Relaxed structures from a DFT study of the asymmetric 81° grain boundary (4 -1 -3)/(2 -1 -15) in D023 Al3Zr

They can include metastable forms and reference structures, such as a clean host or a free molecule. Learned potentials proposed many of the starting structures, and made any amorphous part.

A form of the boundary (186 Al and 62 Zr atoms), relaxed in r2SCAN:
248
Lattice="9.0065 0 -0.0106 -4.445 15.9222 0.0055 -3.0104 3.6686 30.5994" pbc="T T T"
Al -2.222 7.961 0
Al 5.171 5.482 0.113
Al 3.609 3.036 0.221
Zr 1.92 0.55 0.333
Al 5.006 14.028 0.503
Zr 3.543 11.59 0.637
Al 1.846 9.105 0.737
Al 0.273 6.63 0.858
Al 7.663 4.163 0.962
Al 6.075 1.7 1.084
Al 0.068 15.166 1.196
Zr -1.634 12.675 1.301
Al 5.916 10.229 1.422
Zr 4.417 7.802 1.542
Al 2.736 5.315 1.67
Al 1.134 2.864 1.763
Al 8.53 0.379 1.913
Al 2.524 13.825 2.096
Al 0.977 11.395 2.182
Zr -0.71 8.871 2.251
Al 6.782 6.449 2.428
Al 3.623 1.54 2.63
Zr 5.311 4.016 2.558
Al -2.434 14.989 2.734
Al 4.984 12.471 2.937
Al 3.425 10.053 3.025
Al 1.856 7.585 3.119
Zr 0.134 5.053 3.206
Al 7.636 2.656 3.404
Zr 1.751 16.158 3.527
Al 0.093 13.692 3.614
Al -1.427 11.202 3.656
Al 5.897 8.699 3.777
Al 2.744 3.8 4.027
Al 4.363 6.302 4.003
Zr 0.995 1.353 4.083
Al 4.105 14.765 4.36
Al 0.999 9.836 4.574
Zr 2.648 12.348 4.608
Al -0.735 7.368 4.688
Al 6.743 4.919 4.874
Al 5.17 2.472 4.992
Al -0.852 15.97 4.974
Zr -2.509 13.408 5.05
Al 1.865 5.964 5.318
Zr 3.608 8.649 5.482
Al 0.235 3.579 5.731
Al -2.399 10.196 5.819
Al 7.642 1.12 5.912
Al 0.019 12.184 5.904
Al 5.948 7.22 6.115
Al 1.752 14.774 6.146
Al 2.649 2.323 6.34
Al -3.436 15.888 6.395
Zr 4.328 4.774 6.489
Al 0.964 8.03 6.663
Al 4.647 11.525 6.72
Zr -0.91 5.784 7.163
Al -0.838 14.492 7.182
Zr 2.015 10.581 7.367
Zr 5.013 1.219 7.627
Al 7.662 2.886 7.846
Al -0.673 9.886 7.812
Al -3.366 13.797 7.779
Al 1.939 5.622 7.921
Al 2.989 13.233 7.938
Zr 5.68 9.088 8.26
Al 3.019 8.198 8.563
Al 0.22 12.395 8.622
Al -2.296 16.688 8.665
Zr 3.872 15.847 8.773
Al 5.701 4.136 8.875
Al 3.14 3.305 9.075
Al -2.399 11.682 9.058
Al 1.202 15.009 9.341
Zr 0.315 7.594 9.354
Al 3.925 10.972 9.468
Al -2.403 6.76 9.62
Al 0.345 2.464 9.857
Zr -1.475 14.24 9.931
Al 1.23 10.157 10.046
Al 6.562 1.768 10.215
Zr 3.865 5.987 10.154
Al -4.201 13.591 10.39
Al -1.536 9.404 10.494
Al 1.182 5.195 10.557
Al -0.498 16.943 10.708
Zr 2.115 12.742 10.75
Al 4.785 8.616 10.913
Zr -1.483 4.483 11.093
Al -3.287 16.169 11.246
Al -0.601 12.038 11.396
Al 4.814 3.684 11.527
Al 2.111 7.861 11.456
Zr -3.325 11.222 11.742
Al 3.026 15.455 11.67
Al -0.62 7.099 11.93
Zr 2.111 2.992 12.077
Al 0.337 14.684 12.188
Al 2.996 10.548 12.322
Al 5.706 6.344 12.365
Al -0.611 2.179 12.521
Zr 0.302 9.703 12.686
Al -2.392 13.926 12.694
Al 3.013 5.588 12.848
Al 3.904 13.194 13.147
Zr 1.237 17.408 13.093
Al 0.293 4.825 13.344
Al -2.403 9.014 13.26
Al -1.472 16.599 13.481
Zr 3.908 8.196 13.614
Al 1.211 12.44 13.635
Al 6.601 4.089 13.813
Al -1.495 11.671 14.117
Zr -4.184 15.904 14.092
Al 1.205 7.511 14.217
Al 3.888 3.331 14.311
Al 2.118 15.097 14.461
Zr -1.501 6.683 14.589
Al 4.815 10.931 14.581
Al 1.187 2.582 14.802
Al 2.11 10.175 15.059
Zr -0.586 14.409 15.061
Al 4.801 5.999 15.15
Al 7.483 1.835 15.287
Al -3.286 13.593 15.445
Zr 2.101 5.182 15.535
Al -0.595 9.416 15.536
Al 0.329 17.009 15.794
Al -3.299 8.661 16.015
Zr 3.016 12.908 16.007
Al -0.603 4.494 16.134
Al -2.372 16.26 16.285
Al 0.31 12.081 16.379
Zr 5.7 3.687 16.504
Al 3.01 7.92 16.479
Al -5.085 15.503 16.782
Al 0.304 7.151 16.961
Zr -2.392 11.396 16.981
Al 2.987 2.992 17.114
Al 3.918 10.577 17.335
Al 1.222 14.766 17.252
Al -2.388 6.398 17.448
Zr 0.278 2.183 17.502
Al -1.498 14.004 17.748
Al 3.908 5.665 17.901
Zr 1.214 9.889 17.91
Al 2.126 17.413 18.075
Al -4.191 13.248 18.231
Al -1.481 9.043 18.274
Al 1.179 4.907 18.408
Zr -0.596 16.6 18.519
Al 2.136 12.493 18.665
Al -1.511 4.137 18.926
Zr 4.841 8.37 18.854
Al -0.596 11.73 19.14
Al -3.298 15.907 19.069
Al 2.116 7.554 19.2
Al 4.802 3.423 19.35
Zr 2.998 15.108 19.503
Al -3.27 10.975 19.683
Zr -0.599 6.85 19.846
Al 2.013 2.649 19.888
Al 0.333 14.397 20.039
Al 3.051 10.187 20.102
Al 5.717 6 20.206
Zr -2.349 13.604 20.441
Al -5.047 17.824 20.381
Al 0.285 9.434 20.549
Zr 2.99 5.352 20.665
Al 1.17 17.127 20.739
Al 3.918 12.832 20.975
Al -2.409 8.619 21.128
Zr 1.2 11.997 21.242
Al 0.313 4.583 21.255
Al 3.914 7.91 21.538
Al -1.624 16.286 21.521
Al -4.186 15.455 21.721
Zr -2.357 3.745 21.823
Al 3.812 2.904 21.931
Al 1.295 7.196 21.973
Al -1.504 11.393 22.033
Zr -4.165 10.503 22.336
Al -1.474 6.358 22.658
Al -0.424 13.97 22.674
Al 2.86 16.706 22.739
Al 4.882 5.795 22.817
Al 2.188 9.705 22.783
Zr -3.497 18.373 22.969
Zr -0.5 9.011 23.229
Al 2.353 5.099 23.414
Zr 2.425 13.808 23.432
Al -3.132 8.067 23.876
Al 0.551 11.561 23.932
Zr -2.813 14.817 24.107
Al 4.951 3.704 24.2
Al -1.133 17.268 24.256
Al -0.237 4.818 24.449
Al -4.433 12.371 24.481
Al 1.496 7.407 24.692
Al -6.126 18.471 24.684
Al 3.914 9.396 24.777
Al 1.28 16.012 24.865
Zr -2.093 10.943 25.114
Al -0.35 13.627 25.277
Zr 4.025 6.183 25.545
Al 2.367 3.622 25.622
Al -3.655 17.119 25.604
Al -5.227 14.672 25.722
Al 2.25 12.223 25.907
Zr -1.133 7.244 25.988
Al 0.516 9.755 26.021
Al -2.59 4.826 26.235
Zr 0.52 18.239 26.512
Al -2.848 13.29 26.593
Al -1.228 15.791 26.569
Al -4.381 10.892 26.819
Al 2.942 8.39 26.939
Al 1.422 5.899 26.982
Zr -0.235 3.434 27.069
Al -6.121 16.935 27.192
Zr 1.381 14.538 27.39
Al -0.341 12.006 27.476
Al -1.91 9.539 27.571
Al -3.468 7.121 27.659
Al 3.949 4.603 27.862
Zr -3.796 15.575 28.038
Al -2.108 18.051 27.965
Al -5.267 13.142 28.168
Zr 2.225 10.72 28.345
Al 0.538 8.197 28.414
Al -1.008 5.766 28.5
Al -7.015 19.212 28.683
Al 0.381 16.727 28.833
Al -1.221 14.276 28.926
Zr -2.902 11.789 29.053
Al -4.401 9.362 29.174
Zr 3.149 6.916 29.294
Al 1.448 4.425 29.4
Al -4.559 17.892 29.512
Al -6.148 15.428 29.634
Al 1.242 12.962 29.738
Al -0.331 10.486 29.859
Zr -2.028 8.002 29.959
Al -3.49 5.564 30.093
Zr -0.405 19.042 30.262
Al -2.094 16.556 30.375
Al -3.655 14.109 30.483

A form of the boundary (198 Al and 66 Zr atoms), relaxed in r2SCAN:
264
Lattice="9.0065 0 0.0057 -4.445 15.9222 -0.01 -1.6701 -1.1841 32.2497" pbc="T T T"
Al -2.223 7.961 0
Zr 5.312 5.526 0.148
Al 3.606 3.006 0.253
Al 2.029 0.565 0.366
Al 5.01 14.032 0.465
Al 3.419 11.578 0.586
Al 1.835 9.112 0.719
Zr 0.133 6.587 0.818
Al 7.667 4.163 0.989
Zr 6.202 1.735 1.115
Al 0.063 15.181 1.181
Al -1.519 12.708 1.312
Al 4.313 7.777 1.534
Al 5.917 10.228 1.46
Al 2.708 5.279 1.659
Zr 1.013 2.799 1.81
Al 8.56 0.387 1.94
Al 0.965 11.413 2.103
Zr 2.668 13.901 2.05
Al -0.653 8.892 2.286
Al 6.808 6.472 2.424
Al 5.194 3.938 2.514
Al 3.589 1.523 2.644
Zr -2.538 14.966 2.722
Al 5.045 12.512 2.861
Al 1.845 7.544 3.032
Zr 3.579 10.064 3.006
Al 0.23 5.111 3.293
Al 6.106 0.228 3.499
Al 7.681 2.644 3.461
Al 0.057 13.687 3.515
Zr -1.616 11.129 3.703
Zr 4.416 6.218 3.839
Al 2.709 3.792 4.054
Al 5.862 8.715 4.086
Al 1.038 1.305 4.294
Al 1.062 9.859 4.304
Al 2.669 12.354 4.367
Al 4.132 14.829 4.425
Zr -0.721 7.422 4.719
Al 6.788 4.932 4.801
Al 3.573 -0.02 4.963
Zr 5.301 2.514 4.974
Al -2.589 13.433 5.159
Al 1.789 6.06 5.397
Al 3.288 8.274 5.36
Al 5.177 11.062 5.383
Al 0.143 12.161 5.71
Zr 0.1 3.555 5.809
Zr 1.707 14.578 5.81
Al 7.534 1.136 6.192
Al 2.704 2.247 6.275
Al 4.233 4.861 6.273
Al 5.676 6.942 6.252
Zr 2.803 10.682 6.531
Zr 1.001 -0.114 6.836
Al 0.239 9.808 6.771
Al -0.998 14.212 7.036
Al -0.895 6.009 7.132
Al 4.112 13.268 7.062
Al 4.942 0.803 7.244
Zr -2.29 9.17 7.268
Al 6.635 3.836 7.487
Al 1.944 4.828 7.734
Al 4.08 8.582 7.972
Al 1.417 12.633 8.002
Zr 1.373 7.631 8.124
Al 4.177 3.243 8.323
Al -1.284 11.749 8.279
Al 1.42 2.425 8.63
Al 4.969 11.13 8.622
Zr 2.443 15.203 8.707
Zr 5.039 6.066 9.026
Al 7.81 1.912 9.055
Al -1.314 7.309 9.271
Al 2.296 10.336 9.279
Al -0.261 14.675 9.384
Zr -2.982 13.785 9.51
Al -0.318 9.675 9.652
Zr -0.323 4.617 9.781
Al 5.067 1.226 9.883
Al 2.355 5.721 10.111
Al 5.856 8.934 10.135
Al 3.327 12.954 10.051
Al 2.362 0.512 10.24
Al 5.993 3.854 10.521
Al 3.267 8.134 10.608
Al -0.291 -0.254 10.749
Zr 0.563 12.294 10.672
Zr 3.246 3.132 11.01
Al -2.162 11.509 10.99
Al 0.558 7.377 11.124
Al 1.566 14.902 11.387
Al 0.552 2.418 11.524
Al -2.204 6.487 11.576
Zr 4.156 10.778 11.601
Al -1.252 14.148 11.844
Zr 6.894 1.584 11.994
Al 4.211 5.787 12.02
Al 1.449 9.994 11.99
Al -3.914 13.406 12.277
Al 1.408 5.011 12.512
Zr -1.26 9.26 12.499
Al 4.143 0.901 12.59
Al 2.378 12.632 12.824
Al -1.25 4.269 12.904
Al 5.05 8.469 12.91
Zr 1.423 0.097 12.995
Al -0.35 11.882 13.292
Al 5.065 3.525 13.413
Zr 2.348 7.762 13.446
Al 3.302 15.319 13.618
Al -0.356 6.955 13.836
Al -3.041 11.135 13.758
Al 2.352 2.786 13.9
Zr 0.581 14.489 14.005
Al 3.263 10.37 14.254
Al -0.352 2.04 14.384
Zr 5.959 6.255 14.376
Al -2.133 13.812 14.598
Al 0.545 9.614 14.714
Al 3.258 5.449 14.779
Al 5.95 1.283 14.885
Zr 4.176 12.977 14.984
Al -2.146 8.866 15.18
Zr 0.551 4.758 15.325
Al 3.238 0.536 15.377
Al 1.468 12.291 15.577
Al 6.857 3.935 15.709
Al 4.158 8.112 15.66
Al 0.524 -0.219 15.877
Zr -1.244 11.475 15.957
Al 1.456 7.362 16.125
Zr 4.156 3.248 16.293
Al 2.388 14.942 16.373
Al -3.945 10.789 16.541
Al -1.246 6.612 16.59
Al 1.444 2.432 16.673
Zr 2.361 9.965 16.925
Al -0.326 14.188 16.873
Al 5.058 5.857 17.071
Zr -1.265 1.746 17.266
Al -3.038 13.44 17.365
Al 2.366 5.11 17.536
Al -0.346 9.275 17.471
Al 5.045 0.911 17.652
Zr -3.047 8.469 17.874
Al 3.263 12.683 17.866
Al -0.351 4.354 17.996
Zr 2.331 0.234 18.245
Al 0.56 11.937 18.35
Al 3.268 7.768 18.414
Al 5.953 3.589 18.492
Al -0.39 -0.595 18.633
Zr 0.563 6.961 18.804
Al -2.153 11.199 18.837
Al 3.262 2.841 18.959
Al -2.139 6.254 19.34
Al 4.162 10.455 19.347
Zr 1.488 14.626 19.255
Al 0.533 2.091 19.427
Al 1.504 9.712 19.738
Al -1.231 13.822 19.66
Zr 4.172 5.463 19.752
Al 6.826 1.318 19.973
Al -1.3 8.937 20.23
Al 1.463 4.729 20.26
Zr -3.982 13.139 20.256
Al 4.164 0.576 20.406
Zr -1.244 3.945 20.649
Al 5.115 8.236 20.674
Al 2.36 12.306 20.726
Al 1.346 -0.178 20.863
Al 2.353 7.346 21.126
Zr -0.334 11.591 21.24
Al 5.074 3.214 21.26
Al 3.203 14.978 21.501
Zr 2.349 2.429 21.578
Al -0.355 6.589 21.642
Al -3.081 10.87 21.729
Al 0.55 14.211 22.01
Al -2.944 5.79 22.115
Al 0.557 9.002 22.139
Al -0.415 1.77 22.199
Al -2.155 13.497 22.367
Zr 3.235 10.106 22.469
Al 3.23 5.048 22.598
Zr 5.894 0.939 22.74
Al 3.173 0.049 22.866
Al 0.616 4.388 22.971
Al 4.226 7.414 22.98
Zr -2.127 8.657 23.225
Al -4.898 12.811 23.195
Zr 0.469 -0.479 23.543
Al -2.057 3.593 23.628
Al 1.492 12.299 23.621
Al -1.265 11.48 23.927
Al 4.196 2.974 23.971
Zr 1.539 7.093 24.126
Al 1.495 2.09 24.249
Al -1.168 6.142 24.279
Al 0.968 9.895 24.516
Al -3.723 10.887 24.763
Zr 5.202 5.554 24.983
Al -2.031 13.92 25.006
Al 3.807 8.715 25.118
Al 3.91 0.512 25.214
Al -1.2 1.455 25.188
Zr 1.91 14.837 25.414
Al 2.673 4.916 25.479
Zr 0.108 4.042 25.719
Al -2.765 7.782 25.998
Al -1.321 9.863 25.978
Al 0.208 12.477 25.975
Al -4.622 13.588 26.058
Zr 1.205 0.146 26.44
Zr 2.812 11.168 26.441
Al 2.769 2.563 26.541
Al -2.265 3.662 26.867
Al -0.376 6.449 26.89
Al 1.123 8.663 26.854
Al 5.501 1.29 27.091
Zr -2.389 12.21 27.276
Al -0.661 14.743 27.287
Al -3.876 9.791 27.449
Zr 3.632 7.301 27.531
Al -1.22 -0.106 27.825
Al 0.243 2.369 27.883
Al 1.85 4.864 27.947
Al 1.873 13.419 27.956
Al -2.951 6.009 28.165
Al 0.203 10.931 28.196
Zr -1.504 8.505 28.411
Zr 4.528 3.594 28.547
Al 2.855 1.037 28.735
Al -4.77 12.079 28.79
Al -3.194 14.496 28.752
Al 2.681 9.612 28.957
Zr -0.667 4.66 29.244
Al 1.067 7.18 29.218
Al -2.134 2.211 29.389
Zr 5.45 -0.243 29.528
Al -0.677 13.201 29.606
Al -2.282 10.786 29.737
Al -3.896 8.252 29.826
Al 3.565 5.832 29.964
Al 1.947 3.31 30.147
Zr 0.244 0.823 30.2
Al -5.648 14.337 30.311
Zr 1.899 11.924 30.44
Al 0.204 9.445 30.591
Al -1.401 6.946 30.716
Al -3.005 4.496 30.791
Al 4.431 2.015 30.938
Al 2.849 -0.457 31.069
Zr -3.29 12.988 31.135
Al -4.755 10.56 31.261
Zr 2.779 8.137 31.432
Al 1.077 5.611 31.531
Al -0.507 3.146 31.664
Al -2.098 0.691 31.785
Al 0.883 14.159 31.884
Al -0.694 11.717 31.997
Zr -2.401 9.197 32.102

A form of the boundary (198 Al and 66 Zr atoms), relaxed in r2SCAN:
264
Lattice="9.0065 0 0.0005 -4.445 15.9222 0.0088 1.5678 7.2418 32.1939" pbc="T T T"
Al 4.503 0 0
Al -1.531 13.446 0.134
Al 5.899 10.981 0.249
Zr 4.2 8.497 0.339
Al 2.728 6.074 0.454
Zr 1.246 3.654 0.604
Al 8.561 1.145 0.709
Al 2.544 14.58 0.852
Al 0.953 12.116 0.991
Al -0.636 9.649 1.118
Al 6.781 7.218 1.192
Zr 5.086 4.728 1.267
Al 3.619 2.28 1.386
Zr -2.303 15.764 1.567
Al 5.006 13.25 1.675
Al 3.425 10.794 1.822
Al 0.236 5.898 2.049
Al 1.829 8.327 1.958
Al 7.663 3.442 2.141
Zr 5.981 0.912 2.235
Al 0.067 14.395 2.402
Al 5.891 9.494 2.633
Zr -1.406 11.966 2.556
Al 4.282 7.013 2.753
Al 2.724 4.567 2.877
Al 1.149 2.11 2.954
Al 4.119 15.526 3.077
Zr 2.419 13.02 3.262
Al 0.944 10.593 3.419
Al 6.794 5.75 3.544
Zr -0.519 8.175 3.584
Al 5.148 3.209 3.658
Al -0.804 16.703 3.811
Al -2.418 14.198 3.932
Al 4.987 11.764 4.088
Zr 3.31 9.264 4.185
Al 7.709 1.88 4.428
Zr 0.399 4.396 4.432
Al 1.893 6.846 4.49
Al 1.637 15.335 4.685
Al -1.522 10.47 4.933
Al 0.066 12.875 4.857
Al 5.844 8.018 4.95
Zr 4.215 5.409 5.09
Zr -3.165 16.513 5.271
Al 2.692 3.053 5.505
Al 4.128 14.058 5.482
Al 6.806 4.154 5.655
Al 2.461 11.457 5.787
Zr 5.155 1.72 6.031
Al 1.039 9.093 5.975
Al -0.449 6.557 6.081
Al -0.788 15.192 6.195
Zr -2.312 12.803 6.395
Al 4.984 10.274 6.464
Al 3.253 16.352 6.733
Al -0.001 2.784 6.795
Al 1.885 5.312 6.88
Al 6.023 6.396 7.019
Zr 3.614 7.769 7.081
Zr -1.519 8.961 7.238
Zr 1.515 13.733 7.15
Al -0.064 11.396 7.39
Al 4.105 12.561 7.734
Al -3.27 15.276 7.733
Al -1.698 17.311 7.665
Al 6.892 4.349 8.281
Al 1.023 7.644 8.281
Zr 4.013 3.794 8.428
Al 0.825 16.165 8.373
Al 6.35 11.184 8.64
Zr 2.19 10.299 8.742
Al -0.883 14.118 8.875
Al 3.307 15.042 8.938
Al 1.254 3.081 9.107
Al 7.593 6.822 9.059
Al 4.867 6.287 9.384
Zr 3.09 17.921 9.453
Al 2.138 5.575 9.719
Al 5.654 13.617 9.736
Al -0.528 9.788 9.833
Zr 5.788 8.821 10.076
Al 2.998 12.737 10.158
Al 0.342 17.578 10.333
Al 8.524 4.726 10.371
Al 3.054 8.131 10.425
Al 0.375 12.217 10.447
Zr -2.301 16.475 10.427
Al 5.79 4.038 10.787
Zr 0.387 7.361 11.128
Zr 1.256 14.964 11.141
Al 6.615 11.448 11.219
Al 4.009 15.901 11.227
Al 2.995 3.312 11.253
Al 3.972 10.669 11.502
Al 6.67 6.673 11.694
Al 4.901 18.401 11.732
Al -1.425 14.151 11.813
Zr 3.948 5.851 12.037
Al 1.298 10.021 11.98
Al 2.183 17.64 12.266
Zr 4.855 13.465 12.438
Al 7.577 9.252 12.511
Al 1.249 5.175 12.667
Al -0.524 16.84 12.711
Al 2.137 12.703 12.819
Al 4.869 8.522 12.95
Zr 7.549 4.323 13.035
Al 5.83 16.102 13.202
Al 2.165 7.788 13.438
Zr -0.539 11.986 13.406
Al 4.834 3.601 13.539
Al 3.023 15.344 13.671
Al 5.755 11.182 13.857
Zr -2.323 18.722 13.943
Al 8.464 7.025 13.956
Al 0.376 14.61 14.083
Al 5.748 6.27 14.424
Zr 3.057 10.487 14.377
Al 3.984 18.016 14.536
Al 6.677 13.844 14.632
Al 0.357 9.678 14.771
Al 3.054 5.52 14.893
Zr 1.271 17.213 14.934
Al 3.967 13.091 15.125
Al 9.352 4.76 15.389
Zr 6.66 8.981 15.372
Al -1.426 16.528 15.503
Al 1.271 12.355 15.592
Al 3.959 8.166 15.721
Al 6.644 4.005 15.856
Zr 4.88 15.693 15.863
Al -1.438 11.591 16.095
Zr 1.251 7.489 16.327
Al -0.513 19.177 16.333
Al 2.172 15.017 16.469
Al 4.86 10.827 16.598
Al 7.557 6.654 16.686
Zr -0.529 14.201 16.818
Al -3.221 18.422 16.801
Al 2.164 10.091 17.065
Zr 4.86 5.969 17.256
Al 3.077 17.662 17.297
Al 5.774 13.505 17.418
Al -0.546 9.339 17.557
Al 2.147 5.167 17.654
Zr 3.074 12.695 17.813
Al 0.383 16.912 17.766
Al 5.755 8.572 18.106
Zr 8.454 4.46 18.247
Al -2.333 16.158 18.233
Al 0.376 12 18.333
Al 3.108 7.838 18.519
Al 1.297 19.581 18.651
Zr 6.67 11.196 18.783
Al 3.966 15.394 18.752
Al 0.301 7.08 18.988
Al 1.262 14.66 19.24
Zr -1.418 18.859 19.155
Al 3.994 10.479 19.37
Al 6.655 6.342 19.479
Al 4.882 18.007 19.522
Al -1.446 13.93 19.679
Zr 1.276 9.717 19.751
Al 3.948 5.542 19.924
Al 4.833 13.161 20.21
Zr 2.183 17.331 20.153
Al 7.556 9.032 20.377
Al 1.23 4.781 20.458
Al -0.539 16.51 20.495
Al 2.159 12.514 20.688
Al 3.136 19.87 20.936
Al 2.122 7.282 20.963
Zr 4.875 8.218 21.049
Al -0.484 11.735 20.971
Zr 5.744 15.821 21.062
Al 0.341 19.144 21.402
Al 5.756 10.965 21.742
Zr 8.432 6.707 21.763
Al 3.077 15.051 21.765
Al -2.393 18.456 21.818
Al 5.789 5.604 21.857
Al 3.133 10.445 22.032
Zr 0.343 14.362 22.113
Al 6.659 13.394 22.357
Al 0.477 9.565 22.454
Al 3.993 17.607 22.471
Zr 3.041 5.261 22.737
Al 1.264 16.895 22.806
Al -1.462 16.361 23.131
Al 4.877 20.101 23.083
Al 2.824 8.14 23.251
Al 7.014 9.064 23.315
Zr 3.941 12.884 23.447
Al -0.219 11.998 23.55
Al 5.306 7.018 23.817
Zr 2.118 19.388 23.762
Al 5.108 15.539 23.909
Al -0.761 18.833 23.909
Al 7.829 5.871 24.525
Al 9.401 7.906 24.457
Al 2.026 10.622 24.456
Al 6.195 11.786 24.8
Zr 4.616 9.449 25.039
Zr 7.649 14.221 24.952
Zr 2.517 15.413 25.109
Al 0.108 16.786 25.171
Al 4.246 17.87 25.309
Al 6.132 20.399 25.395
Al 2.878 6.83 25.457
Al 1.147 12.908 25.726
Zr 8.443 10.379 25.794
Al 6.919 7.99 25.995
Al 6.58 16.625 26.109
Al 5.092 14.089 26.215
Zr 0.976 21.463 26.159
Al 3.67 11.725 26.402
Al -0.675 19.029 26.535
Al 2.003 9.124 26.707
Al 3.439 20.129 26.685
Zr 9.296 6.669 26.919
Zr 1.916 17.774 27.099
Al 0.287 15.164 27.24
Al 6.065 10.308 27.333
Al 7.653 12.712 27.257
Al 4.494 7.847 27.505
Al 4.238 16.337 27.699
Zr 5.732 18.786 27.758
Al -1.578 21.302 27.762
Zr 2.821 13.918 28.005
Al 1.144 11.418 28.102
Al 8.549 8.985 28.258
Al 6.935 6.479 28.378
Al 0.983 19.973 28.532
Zr 6.65 15.007 28.606
Al -0.663 17.432 28.646
Al 5.187 12.59 28.771
Zr 3.712 10.162 28.927
Al 2.012 7.656 29.113
Al 4.982 21.072 29.235
Al 3.407 18.615 29.312
Al 1.849 16.169 29.437
Zr 7.537 11.216 29.634
Al 0.24 13.688 29.557
Al 6.064 8.787 29.788
Al -1.532 19.74 30.049
Zr 0.15 22.27 29.955
Al 5.895 17.284 30.14
Al 4.302 14.855 30.232
Al 2.706 12.388 30.367
Al 1.125 9.932 30.515
Zr 8.434 7.418 30.622
Al 2.512 20.902 30.804
Zr 1.045 18.455 30.923
Al -0.65 15.964 30.998
Al 6.767 13.533 31.072
Al 5.178 11.066 31.199
Al 3.587 8.602 31.338
Al -2.43 22.037 31.481
Zr 4.885 19.528 31.586
Al 3.403 17.108 31.736
Al 0.232 12.201 31.941
Zr 1.931 14.686 31.851
Al 7.662 9.736 32.056
